Relaxed crystal structures

Ca2AlVO6 (R-3), relaxed in r2SCAN:
{"group": "R-3", "cell": {"a": 5.27, "c": 12.803}, "sites": [["Ca", "6c", 0, 0, 0.2498], ["Al", "3a", 0, 0, 0], ["V", "3b", 0, 0, 0.5], ["O", "18f", 0.5507, -0.0023, 0.2498]]}

Ca2AlVO6 (R-3), relaxed in r2SCAN+U:
{"group": "R-3", "cell": {"a": 5.271, "c": 12.804}, "sites": [["Ca", "6c", 0, 0, 0.2498], ["Al", "3a", 0, 0, 0], ["V", "3b", 0, 0, 0.5], ["O", "18f", 0.5509, -0.0023, 0.2498]]}

Ca2AlAsO6 (R-3), relaxed in r2SCAN:
{"group": "R-3", "cell": {"a": 5.239, "c": 12.697}, "sites": [["Ca", "6c", 0, 0, 0.2502], ["Al", "3a", 0, 0, 0], ["As", "3b", 0, 0, 0.5], ["O", "18f", 0.5477, -0.0074, 0.2488]]}

LaLuAl2O6 (R32), relaxed in r2SCAN:
{"group": "R32", "cell": {"a": 5.303, "c": 12.871}, "sites": [["La", "3a", 0, 0, 0], ["Lu", "3b", 0, 0, 0.5], ["Al", "6c", 0, 0, 0.2504], ["O", "9d", 0.5495, 0, 0], ["O", "9e", 0.4207, 0, 0.5]]}

YAlO3 (Pmc21), relaxed in r2SCAN:
{"group": "Pmc2_1", "cell": {"a": 3.721, "b": 5.207, "c": 5.216}, "sites": [["Y", "2b", 0.5, 0.2692, 0.54], ["Al", "2a", 0, 0.2432, 0.0182], ["O", "2b", 0.5, 0.2547, 1.0093], ["O", "2a", 0, 0.5502, 0.8131], ["O", "2a", 0, 0.942, 0.2065]]}

CaAl2ThO6 (R32), relaxed in HSE06:
{"group": "R32", "cell": {"a": 5.296, "c": 12.829}, "sites": [["Ca", "3a", 0, 0, 0], ["Th", "3b", 0, 0, 0.5], ["Al", "6c", 0, 0, 0.2508], ["O", "9d", 0.5564, 0, 0], ["O", "9e", 0.4387, 0, 0.5]]}

CaAl2ThO6 (I-42m), relaxed in r2SCAN:
{"group": "I-42m", "cell": {"a": 5.261, "c": 7.524}, "sites": [["Th", "2a", 0, 0, 0], ["Ca", "2b", 0, 0, 0.5], ["Al", "4d", 0, 0.5, 0.25], ["O", "4c", 0, 0.5, 0], ["O", "8i", 0.203, 0.203, 0.2468]]}

CdAl2ThO6 (R32), relaxed in r2SCAN:
{"group": "R32", "cell": {"a": 5.289, "c": 12.944}, "sites": [["Cd", "3a", 0, 0, 0], ["Th", "3b", 0, 0, 0.5], ["Al", "6c", 0, 0, 0.2502], ["O", "9d", 0.5719, 0, 0], ["O", "9e", 0.4359, 0, 0.5]]}
